Relaxed structures: Pm-3m LaMg(111) on Fm-3m CoSi2(111)

4 cells of LaMg(111) on 9 of CoSi2(111), with [01-1] along [10-1]; the film is strained by +0.4% and +0.4% in the plane and −0.1% along its normal. The learned potential PET-MAD placed the film on the substrate, for up to three pairs of terminations. DFT then relaxed up to 6 Å on each side of the interface, with the rest of the substrate held and the rest of the film rigid, and the same atoms of each slab alone.

The interface (36 Co, 24 La, 24 Mg and 72 Si atoms), relaxed in r2SCAN+rVV10:
156
Lattice="11.2598 0 0 -5.6299 9.7513 0 0 0 38.4" pbc="T T F"
Si -0.005 2.168 7.135
Si 3.748 2.168 7.135
Si 7.501 2.168 7.135
Si -1.882 5.418 7.135
Si 1.871 5.418 7.135
Si 5.625 5.418 7.135
Si -3.759 8.669 7.135
Si -0.005 8.669 7.135
Si 3.748 8.669 7.135
Co 1.872 3.248 7.752
Co 5.626 3.248 7.752
Co 9.379 3.248 7.752
Co -0.004 6.499 7.752
Co 3.749 6.499 7.752
Co 7.502 6.499 7.752
Co -1.881 9.749 7.752
Co 1.872 9.749 7.752
Co 5.626 9.749 7.752
Si 1.873 1.083 8.528
Si 5.626 1.083 8.528
Si 9.379 1.083 8.528
Si -0.004 4.333 8.528
Si 3.749 4.333 8.528
Si 7.503 4.333 8.528
Si -1.88 7.584 8.528
Si 1.873 7.584 8.528
Si 5.626 7.584 8.528
Si 3.75 0.002 10.052
Si 7.504 0.002 10.052
Si 11.257 0.002 10.052
Si 1.874 3.252 10.052
Si 5.627 3.252 10.052
Si 9.38 3.252 10.052
Si -0.003 6.502 10.052
Si 3.75 6.502 10.052
Si 7.504 6.502 10.052
Co 1.87 1.084 10.825
Co 5.623 1.084 10.825
Co 9.377 1.084 10.825
Co -0.007 4.334 10.825
Co 3.747 4.334 10.825
Co 7.5 4.334 10.825
Co -1.883 7.585 10.825
Co 1.87 7.585 10.825
Co 5.623 7.585 10.825
Si -0.003 2.168 11.592
Si 3.75 2.168 11.592
Si 7.503 2.168 11.592
Si -1.88 5.418 11.592
Si 1.873 5.418 11.592
Si 5.626 5.418 11.592
Si -3.757 8.669 11.592
Si -0.004 8.669 11.592
Si 3.75 8.669 11.592
Si 1.871 1.08 13.116
Si 5.629 1.079 13.123
Si 9.378 1.077 13.125
Si -0.005 4.335 13.123
Si 3.741 4.341 13.121
Si 7.501 4.332 13.122
Si -1.878 7.584 13.126
Si 1.871 7.587 13.132
Si 5.619 7.585 13.126
Co -0.009 2.16 13.879
Co 3.75 2.169 13.864
Co 7.507 2.158 13.886
Co -1.881 5.414 13.892
Co 1.869 5.42 13.901
Co 5.62 5.42 13.88
Co -3.761 8.665 13.881
Co -0.003 8.669 13.908
Co 3.753 8.668 13.902
Si 3.748 0.001 14.642
Si 1.871 3.246 14.634
Si 9.383 3.247 14.643
Si 5.636 3.251 14.619
Si 7.504 6.492 14.635
Si -0.008 6.496 14.668
Si 3.752 6.5 14.667
Si -5.628 9.747 14.67
Si 1.883 9.746 14.675
Si 0.001 2.149 16.135
Si 3.762 2.163 16.098
Si 7.526 2.151 16.146
Si 5.632 5.425 16.138
Si -3.753 8.657 16.137
Si -1.876 5.407 16.156
Si 1.865 5.439 16.167
Si 0.021 8.652 16.177
Si 3.764 8.657 16.178
Co 1.881 3.227 16.938
Co 5.644 3.248 16.923
Co 7.494 6.485 16.938
Co 3.75 0.026 16.959
Co 9.392 3.228 16.956
Co -0.009 6.496 16.986
Co 3.758 6.51 16.988
Co -5.599 9.743 17.012
Co 1.908 9.735 17.005
Si 3.76 4.331 17.448
Si 5.68 1.101 17.501
Si -0.007 4.302 17.533
Si 7.52 4.309 17.538
Si -1.923 7.594 17.528
Si 1.88 1.089 17.552
Si 9.405 1.089 17.573
Si 5.648 7.564 17.593
Si 1.862 7.568 17.668
Mg 3.913 2.238 19.023
Mg -0.079 2.192 19.329
Mg -3.781 8.644 19.338
La 1.927 5.237 19.536
La 5.604 5.215 19.536
La -1.903 5.459 19.521
La -0.195 8.784 19.506
La 3.772 8.727 19.638
La 7.518 2.179 19.655
La 2.418 1.567 21.777
La 5.56 7.211 21.854
Mg 0.116 6.774 22.145
Mg 5.613 0.322 22.64
Mg 10.602 0.577 22.595
Mg 8.145 5.142 22.703
Mg 2.817 5.204 22.716
La -2.898 8.482 23.444
La -0.171 3.702 23.576
La 5.451 3.52 23.659
La 2.578 8.417 23.807
Mg 2.607 1.966 24.941
Mg 8.237 1.966 24.941
Mg -0.208 6.842 24.941
Mg 5.422 6.842 24.941
La 5.422 0.341 26.085
La 11.052 0.341 26.085
La 2.607 5.217 26.085
La 8.237 5.217 26.085
Mg -0.206 3.59 27.182
Mg 5.424 3.59 27.182
Mg -3.021 8.466 27.182
Mg 2.609 8.466 27.182
La 2.609 1.961 28.315
La 8.239 1.961 28.315
La -0.206 6.837 28.315
La 5.424 6.837 28.315
Mg 5.432 0.335 29.656
Mg 11.062 0.335 29.656
Mg 2.617 5.211 29.656
Mg 8.247 5.211 29.656
La -0.197 3.586 30.538
La 5.433 3.586 30.538
La -3.012 8.461 30.538
La 2.618 8.461 30.538
Mg 2.618 1.963 31.458
Mg 8.248 1.963 31.458
Mg -0.197 6.839 31.458
Mg 5.433 6.839 31.458

The strained slab of Pm-3m LaMg(111) alone (24 La and 24 Mg atoms), relaxed in r2SCAN+rVV10:
48
Lattice="11.2598 0 0 -5.6299 9.7513 0 0 0 25.6" pbc="T T F"
La 5.458 0.294 6.747
La 11.088 0.294 6.747
La 2.643 5.17 6.747
La 8.273 5.17 6.747
Mg -0.17 3.544 7.766
Mg 5.459 3.544 7.766
Mg -2.985 8.419 7.766
Mg 2.644 8.419 7.766
La 2.637 1.925 8.894
La 8.267 1.925 8.894
La -0.178 6.801 8.894
La 5.452 6.801 8.894
Mg 5.45 0.303 10.056
Mg 11.08 0.303 10.056
Mg 2.635 5.178 10.056
Mg 8.265 5.178 10.056
La -0.174 3.551 11.133
La 5.456 3.551 11.133
La -2.989 8.427 11.133
La 2.641 8.427 11.133
Mg 2.637 1.929 12.319
Mg 8.267 1.929 12.319
Mg -0.178 6.805 12.319
Mg 5.452 6.805 12.319
La 5.452 0.304 13.462
La 11.082 0.304 13.462
La 2.637 5.18 13.462
La 8.267 5.18 13.462
Mg -0.176 3.553 14.559
Mg 5.454 3.553 14.559
Mg -2.991 8.429 14.559
Mg 2.639 8.429 14.559
La 2.639 1.924 15.692
La 8.269 1.924 15.692
La -0.176 6.8 15.692
La 5.454 6.8 15.692
Mg -0.168 0.298 17.034
Mg 5.462 0.298 17.034
Mg -2.983 5.174 17.034
Mg 2.647 5.174 17.034
La -0.166 3.548 17.916
La 5.463 3.548 17.916
La -2.982 8.424 17.916
La 2.648 8.424 17.916
Mg 2.648 1.926 18.836
Mg 8.278 1.926 18.836
Mg -0.166 6.802 18.836
Mg 5.463 6.802 18.836

The interface (36 Co, 24 La, 24 Mg and 72 Si atoms), relaxed in r2SCAN+rVV10:
156
Lattice="11.2598 0 0 -5.6299 9.7513 0 0 0 38.4" pbc="T T F"
Si -0.005 2.168 7.095
Si 3.748 2.168 7.095
Si 7.501 2.168 7.095
Si -1.882 5.418 7.095
Si 1.871 5.418 7.095
Si 5.625 5.418 7.095
Si -3.759 8.669 7.095
Si -0.005 8.669 7.095
Si 3.748 8.669 7.095
Co 1.872 3.248 7.712
Co 5.626 3.248 7.712
Co 9.379 3.248 7.712
Co -0.004 6.499 7.712
Co 3.749 6.499 7.712
Co 7.502 6.499 7.712
Co -1.881 9.749 7.712
Co 1.872 9.749 7.712
Co 5.626 9.749 7.712
Si 1.873 1.083 8.489
Si 5.626 1.083 8.489
Si 9.379 1.083 8.489
Si -0.004 4.333 8.489
Si 3.749 4.333 8.489
Si 7.503 4.333 8.489
Si -1.88 7.584 8.489
Si 1.873 7.584 8.489
Si 5.626 7.584 8.489
Si 3.75 0.002 10.013
Si 7.504 0.002 10.013
Si 11.257 0.002 10.013
Si 1.874 3.252 10.013
Si 5.627 3.252 10.013
Si 9.38 3.252 10.013
Si -0.003 6.502 10.013
Si 3.75 6.502 10.013
Si 7.504 6.502 10.013
Co 1.87 1.084 10.786
Co 5.623 1.084 10.786
Co 9.377 1.084 10.786
Co -0.007 4.334 10.786
Co 3.747 4.334 10.786
Co 7.5 4.334 10.786
Co -1.883 7.585 10.786
Co 1.87 7.585 10.786
Co 5.623 7.585 10.786
Si -0.003 2.168 11.553
Si 3.75 2.168 11.553
Si 7.503 2.168 11.553
Si -1.88 5.418 11.553
Si 1.873 5.418 11.553
Si 5.626 5.418 11.553
Si -3.757 8.669 11.553
Si -0.004 8.669 11.553
Si 3.75 8.669 11.553
Si 1.867 1.077 13.079
Si 5.638 1.085 13.082
Si 9.387 1.08 13.085
Si -0.008 4.344 13.089
Si 3.747 4.347 13.08
Si 7.511 4.338 13.089
Si -1.884 7.579 13.088
Si 1.877 7.596 13.086
Si 5.618 7.588 13.084
Co -0.006 2.169 13.844
Co 3.751 2.169 13.821
Co 1.873 5.44 13.849
Co 5.628 5.426 13.845
Co 0.001 8.668 13.843
Co 7.524 2.165 13.851
Co -1.88 5.418 13.886
Co -3.77 8.658 13.852
Co 3.751 8.671 13.864
Si 0.001 0.005 14.629
Si 5.641 3.244 14.564
Si -1.867 3.251 14.64
Si 1.88 3.264 14.564
Si -0.002 6.505 14.635
Si 3.758 6.502 14.631
Si 7.506 6.496 14.637
Si -1.887 9.748 14.564
Si 1.876 9.75 14.63
Si 0.011 2.179 16.089
Si 3.758 2.167 16.066
Si 7.546 2.151 16.114
Si 5.644 5.406 16.09
Si 1.877 5.455 16.112
Si -3.78 8.648 16.113
Si -0.008 8.666 16.089
Si 3.757 8.667 16.121
Si -1.873 5.415 16.158
Co 5.667 3.227 16.85
Co 1.887 3.291 16.848
Co -1.906 9.735 16.85
Co 0.002 0.019 16.982
Co -1.829 3.235 16.99
Co -0.004 6.54 16.983
Co 3.777 6.495 16.986
Co 7.481 6.472 16.986
Co 1.867 9.735 16.98
Si 5.536 1.087 17.442
Si 1.934 1.173 17.444
Si 3.806 4.247 17.443
Si 9.379 1.08 17.549
Si 7.534 4.274 17.545
Si 0.046 4.384 17.541
Si -1.936 7.595 17.538
Si 1.88 7.576 17.556
Si 5.639 7.592 17.554
Mg 0.106 2.289 19.115
Mg 5.685 5.268 19.119
Mg -0.168 8.712 19.114
Mg 3.754 8.657 19.231
La 7.25 1.97 19.559
La 2.187 5.281 19.569
La -3.788 9 19.554
La -1.867 5.422 19.673
Mg 3.766 2.18 21.034
Mg 9.74 2.045 21.579
Mg 6.259 6.833 21.562
Mg 0.973 7.497 21.559
La 6.584 3.771 22.483
La 0.989 3.853 22.469
La -1.898 8.695 22.49
La 3.812 8.714 22.662
Mg 6.595 0.52 23.332
Mg 0.946 0.619 23.342
Mg 3.814 5.472 23.333
Mg -1.856 5.436 23.499
La 3.769 2.206 24.764
La 9.399 2.206 24.764
La 0.954 7.082 24.764
La 6.583 7.082 24.764
Mg 0.954 3.832 25.907
Mg 6.584 3.832 25.907
Mg -1.861 8.707 25.907
Mg 3.769 8.707 25.907
La 0.951 0.58 27.005
La 6.581 0.58 27.005
La -1.864 5.455 27.005
La 3.766 5.455 27.005
Mg 3.768 2.202 28.209
Mg 9.398 2.202 28.209
Mg 0.953 7.078 28.209
Mg 6.583 7.078 28.209
La 0.953 3.824 29.366
La 6.582 3.824 29.366
La -1.862 8.7 29.366
La 3.767 8.7 29.366
Mg 0.952 0.569 30.366
Mg 6.582 0.569 30.366
Mg -1.863 5.444 30.366
Mg 3.767 5.444 30.366
La 3.767 2.189 31.456
La 9.397 2.189 31.456
La 0.952 7.065 31.456
La 6.582 7.065 31.456

The strained slab of Pm-3m LaMg(111) alone (24 La and 24 Mg atoms), relaxed in r2SCAN+rVV10:
48
Lattice="11.2598 0 0 -5.6299 9.7513 0 0 0 25.6" pbc="T T F"
Mg 0.97 3.853 6.715
Mg 6.6 3.853 6.715
Mg -1.845 8.728 6.715
Mg 3.785 8.728 6.715
La 0.964 0.606 7.688
La 6.593 0.606 7.688
La -1.852 5.482 7.688
La 3.778 5.482 7.688
Mg 3.781 2.229 8.54
Mg 9.411 2.229 8.54
Mg 0.966 7.105 8.54
Mg 6.596 7.105 8.54
La 0.966 3.854 9.916
La 6.596 3.854 9.916
La -1.849 8.729 9.916
La 3.781 8.729 9.916
Mg 0.966 0.603 11.016
Mg 6.596 0.603 11.016
Mg -1.849 5.478 11.016
Mg 3.781 5.478 11.016
La 3.78 2.228 12.143
La 9.41 2.228 12.143
La 0.965 7.103 12.143
La 6.595 7.103 12.143
Mg 0.965 3.853 13.286
Mg 6.595 3.853 13.286
Mg -1.85 8.729 13.286
Mg 3.78 8.729 13.286
La 0.963 0.601 14.383
La 6.592 0.601 14.383
La -1.852 5.477 14.383
La 3.778 5.477 14.383
Mg 3.78 2.223 15.587
Mg 9.409 2.223 15.587
Mg 0.965 7.099 15.587
Mg 6.594 7.099 15.587
La 0.964 3.845 16.745
La 6.594 3.845 16.745
La -1.851 8.721 16.745
La 3.779 8.721 16.745
Mg 0.964 0.59 17.744
Mg 6.594 0.59 17.744
Mg -1.851 5.465 17.744
Mg 3.779 5.465 17.744
La 3.779 2.21 18.834
La 9.409 2.21 18.834
La 0.964 7.086 18.834
La 6.594 7.086 18.834
